Relaxed surfaces of NdZnSbO (P4/nmm)

Miller indices refer to the conventional cell with roughly a = 4.2 Å, c = 9.7 Å. A slab's termination, or an adsorbate's site, needn't be the most stable one. Unless it was free, the lattice is the bulk crystal's, which may come from another functional.

A (102) slab (8 Nd, 8 O, 8 Sb and 8 Zn atoms), relaxed in r2SCAN+D3(BJ):
32
Lattice="4.1512 0 0 0 12.6007 0 0 0 26.4495" pbc="T T F"
O 1.038 4.14 7.946
Sb 1.038 7.842 7.889
Zn 1.038 10.482 8.096
Nd 3.113 4.988 8.611
Sb 3.113 11.9 8.681
Nd 1.038 2.002 8.781
Zn 3.113 8.986 9.141
O 3.113 2.837 9.45
Zn 1.038 7.835 10.638
O 1.038 1.565 11.031
Sb 1.038 5.197 11.31
Nd 1.038 11.908 11.694
Nd 3.113 2.389 11.794
Sb 3.113 9.121 11.875
O 3.113 0.156 12.473
Zn 3.113 6.513 12.451
Zn 1.038 5.012 13.999
O 1.038 11.37 13.976
Sb 1.038 2.404 14.575
Nd 1.038 9.136 14.655
Nd 3.113 12.218 14.755
Sb 3.113 6.328 15.14
O 3.113 9.96 15.418
Zn 3.113 3.69 15.812
O 1.038 8.689 17
Zn 1.038 2.54 17.308
Nd 3.113 9.523 17.669
Nd 1.038 6.537 17.838
Sb 1.038 12.226 17.769
Zn 3.113 1.043 18.354
O 3.113 7.386 18.503
Sb 3.113 3.683 18.56

A (101) slab (6 Nd, 6 O, 6 Sb and 6 Zn atoms), relaxed in r2SCAN+D3(BJ):
24
Lattice="4.1512 0 0 0 10.3479 0 0 0 26.4102" pbc="T T F"
Sb 1.038 6.529 7.537
Zn 3.113 7.691 8.455
O 1.038 3.018 8.634
Nd 3.113 4.052 8.994
Nd 1.038 1.267 10.056
Zn 1.038 7.336 10.139
O 3.113 2.247 10.476
Sb 3.113 9.046 10.799
Sb 1.038 5.046 11.625
Zn 3.113 6.695 12.177
O 1.038 1.498 12.352
Nd 3.113 2.52 12.824
Nd 1.038 9.849 13.586
O 3.113 0.523 14.058
Zn 1.038 5.674 14.233
Sb 3.113 7.323 14.785
Sb 1.038 3.323 15.612
O 1.038 10.122 15.934
Zn 3.113 5.034 16.271
Nd 3.113 0.754 16.354
Nd 1.038 8.317 17.416
O 3.113 9.352 17.776
Zn 1.038 4.678 17.955
Sb 3.113 5.841 18.873

A (001) slab (8 Nd, 8 O, 8 Sb and 8 Zn atoms), relaxed in r2SCAN+D3(BJ):
32
Lattice="5.8707 0 0 0 5.8707 0 0 0 34.4775" pbc="T T F"
Zn 2.935 1.468 8.683
Zn 2.935 4.403 8.683
Sb 0.946 0 8.99
Sb 4.924 2.935 8.99
Nd 4.419 0 11.369
Nd 1.452 2.935 11.369
O 0 1.468 12.501
O 2.935 1.468 12.467
O 0 4.403 12.501
O 2.935 4.403 12.467
Nd 1.477 0 13.598
Nd 4.393 2.935 13.598
Sb 4.397 0 15.513
Sb 1.473 2.935 15.513
Zn 0 1.468 17.233
Zn 2.935 1.468 17.244
Zn 0 4.403 17.233
Zn 2.935 4.403 17.244
Sb 1.462 0 18.964
Sb 4.409 2.935 18.964
Nd 4.413 0 20.88
Nd 1.458 2.935 20.88
O 0 1.468 22.011
O 2.935 1.468 21.976
O 0 4.403 22.011
O 2.935 4.403 21.976
Nd 1.484 0 23.108
Nd 4.387 2.935 23.108
Sb 3.882 0 25.487
Sb 1.989 2.935 25.487
Zn 0 1.468 25.795
Zn 0 4.403 25.795

A (102) slab (12 Nd, 12 O, 12 Sb and 12 Zn atoms), relaxed in r2SCAN+D3(BJ) with the first 16 atoms held:
48
Lattice="4.1512 0 0 0 12.6007 0 0 0 32.6949" pbc="T T F"
Zn 1.038 5.079 14.005
O 1.038 11.379 14.005
Sb 1.038 2.414 14.43
Nd 3.113 12.225 14.746
Nd 1.038 9.166 14.826
Sb 3.113 6.376 15.142
Zn 3.113 3.711 15.567
O 3.113 10.012 15.567
Zn 1.038 2.344 17.128
O 1.038 8.644 17.128
Sb 1.038 12.279 17.553
Nd 1.038 6.431 17.949
Nd 3.113 9.489 17.869
Sb 3.113 3.641 18.265
Zn 3.113 0.976 18.689
O 3.113 7.276 18.689
O 1.038 4.138 7.924
Sb 1.038 7.837 7.937
Zn 1.038 10.471 8.085
Nd 3.113 4.988 8.594
Nd 1.038 1.986 8.723
Sb 3.113 11.885 8.673
Zn 3.113 8.99 9.193
O 3.113 2.821 9.396
Zn 1.038 7.851 10.689
O 1.038 1.528 10.97
Sb 1.038 5.19 11.309
Nd 3.113 2.36 11.717
Nd 1.038 11.879 11.691
Sb 3.113 9.126 11.936
Zn 3.113 6.518 12.445
O 3.113 0.139 12.46
O 1.038 5.916 20.235
Zn 1.038 12.138 20.25
Sb 1.038 9.529 20.759
Nd 1.038 3.695 20.978
Nd 3.113 6.777 21.004
Sb 3.113 0.865 21.386
O 3.113 4.527 21.725
Zn 3.113 10.805 22.006
O 1.038 3.234 23.299
Zn 1.038 9.666 23.502
Nd 3.113 4.069 23.972
Sb 1.038 6.771 24.022
Nd 1.038 1.067 24.101
Zn 3.113 8.185 24.61
O 3.113 1.917 24.771
Sb 3.113 10.819 24.758
